Relaxed structures: P63mc AlN(11-20) on R-3c Ga2O3(01-12)

1 cell of AlN(11-20) on 1 of Ga2O3(01-12), with [0001] along [2-1-10]; the film is strained by +0.3% and −1.0% in the plane and +0.4% along its normal. The learned potential PET-MAD placed the film on the substrate, for up to three pairs of terminations. DFT then relaxed up to 6 Å on each side of the interface, with the rest of the substrate held and the rest of the film rigid, and the same atoms of each slab alone.

The interface (24 Al, 20 Ga, 24 N and 30 O atoms), relaxed in r2SCAN+rVV10:
98
Lattice="4.9855 0 0 0 5.3197 0 0 0 50.4" pbc="T T F"
O 1.763 0.865 7.572
O 0.734 3.525 7.573
Ga 2.32 2.64 7.998
Ga 0.178 5.299 7.997
O 4.029 1.434 8.562
O 3.454 4.095 8.561
Ga 2.539 0.275 9.373
Ga 4.943 2.933 9.373
O 1.713 2.186 9.805
O 0.785 4.846 9.804
O 3.261 0.429 11.158
O 4.22 3.087 11.158
Ga 2.491 2.326 11.53
Ga 0.003 4.985 11.528
O 0.98 1.133 12.286
O 1.513 3.793 12.286
Ga 0 2.605 13.051
Ga 2.493 5.265 13.051
O 3.249 1.842 13.388
O 4.229 4.502 13.388
O 1.736 0.101 14.816
O 0.756 2.76 14.816
Ga 2.493 1.997 15.153
Ga 0 4.657 15.153
O 4.005 0.809 15.917
O 3.473 3.469 15.917
Ga 0 2.281 16.682
Ga 2.493 4.941 16.682
O 1.736 1.518 17.019
O 0.756 4.178 17.019
O 4.229 2.437 18.447
O 3.249 5.097 18.447
Ga 2.493 1.674 18.784
Ga 0 4.333 18.784
O 0.981 0.485 19.547
O 1.512 3.139 19.554
Ga 0.006 1.955 20.314
Ga 2.486 4.611 20.317
O 3.258 1.193 20.629
O 4.227 3.853 20.633
O 0.757 2.112 22.095
O 1.726 4.784 22.067
Ga 2.517 1.368 22.378
Ga 4.952 4.025 22.395
O 3.461 2.841 23.137
O 3.991 0.18 23.153
Ga 0.013 1.58 23.909
Ga 2.417 4.324 23.981
O 1.907 0.941 24.243
O 0.584 3.766 24.235
Al 2.048 1.846 25.801
N 2.798 3.611 25.773
Al 4.659 3.569 25.806
N 0.142 1.799 25.854
N 2.685 0.942 27.313
Al 4.57 0.907 27.339
N 0.238 4.47 27.327
Al 2.126 4.485 27.302
N 0.204 1.798 28.884
Al 2.098 1.813 28.879
N 2.705 3.595 28.866
Al 4.603 3.579 28.875
N 2.701 0.931 30.429
Al 4.598 0.924 30.437
N 0.209 4.461 30.43
Al 2.107 4.468 30.428
N 0.209 1.804 31.988
Al 2.106 1.808 31.988
N 2.7 3.59 31.988
Al 4.598 3.585 31.988
N 2.7 0.93 33.544
Al 4.598 0.925 33.544
N 0.209 4.463 33.544
Al 2.106 4.468 33.544
N 0.209 1.804 35.1
Al 2.106 1.808 35.101
N 2.7 3.59 35.101
Al 4.598 3.585 35.101
N 2.7 0.93 36.657
Al 4.598 0.925 36.657
N 0.209 4.463 36.657
Al 2.106 4.468 36.657
N 0.211 1.804 38.209
Al 2.106 1.811 38.207
N 2.704 3.589 38.209
Al 4.598 3.583 38.208
Al 4.597 0.921 39.747
Al 2.106 4.472 39.746
N 2.697 0.938 39.766
N 0.206 4.455 39.766
N 0.219 1.803 41.324
N 2.711 3.589 41.323
Al 2.115 1.821 41.36
Al 4.607 3.573 41.362
Al 4.504 0.766 42.684
Al 2.013 4.626 42.683
N 2.742 0.93 42.852
N 0.25 4.462 42.853

The strained slab of P63mc AlN(11-20) alone (24 Al and 24 N atoms), relaxed in r2SCAN+rVV10:
48
Lattice="4.9855 0 0 0 5.3197 0 0 0 30.24" pbc="T T F"
N 0.245 1.803 6.571
N 2.738 3.595 6.571
Al 2.012 1.965 6.741
Al 4.504 3.432 6.741
N 2.712 0.933 8.112
Al 4.608 0.915 8.07
N 0.219 4.464 8.112
Al 2.115 4.482 8.07
N 0.205 1.796 9.669
Al 2.105 1.815 9.684
N 2.698 3.601 9.669
Al 4.598 3.583 9.684
N 2.701 0.932 11.231
Al 4.598 0.927 11.227
N 0.208 4.465 11.231
Al 2.106 4.47 11.227
N 0.208 1.806 12.786
Al 2.105 1.81 12.786
N 2.699 3.591 12.786
Al 4.597 3.587 12.786
N 2.699 0.932 14.342
Al 4.597 0.927 14.342
N 0.208 4.465 14.342
Al 2.105 4.47 14.342
N 0.208 1.806 15.898
Al 2.105 1.81 15.898
N 2.699 3.591 15.898
Al 4.597 3.587 15.898
N 2.699 0.932 17.455
Al 4.597 0.927 17.454
N 0.208 4.465 17.454
Al 2.105 4.47 17.454
N 0.21 1.806 19.006
Al 2.105 1.813 19.005
N 2.703 3.591 19.006
Al 4.597 3.585 19.006
Al 4.596 0.922 20.544
Al 2.105 4.474 20.544
N 2.697 0.94 20.564
N 0.205 4.457 20.564
N 0.218 1.805 22.122
N 2.71 3.591 22.121
Al 2.114 1.823 22.158
Al 4.606 3.575 22.159
Al 4.503 0.768 23.482
Al 2.012 4.628 23.481
N 2.741 0.932 23.65
N 0.249 4.464 23.65
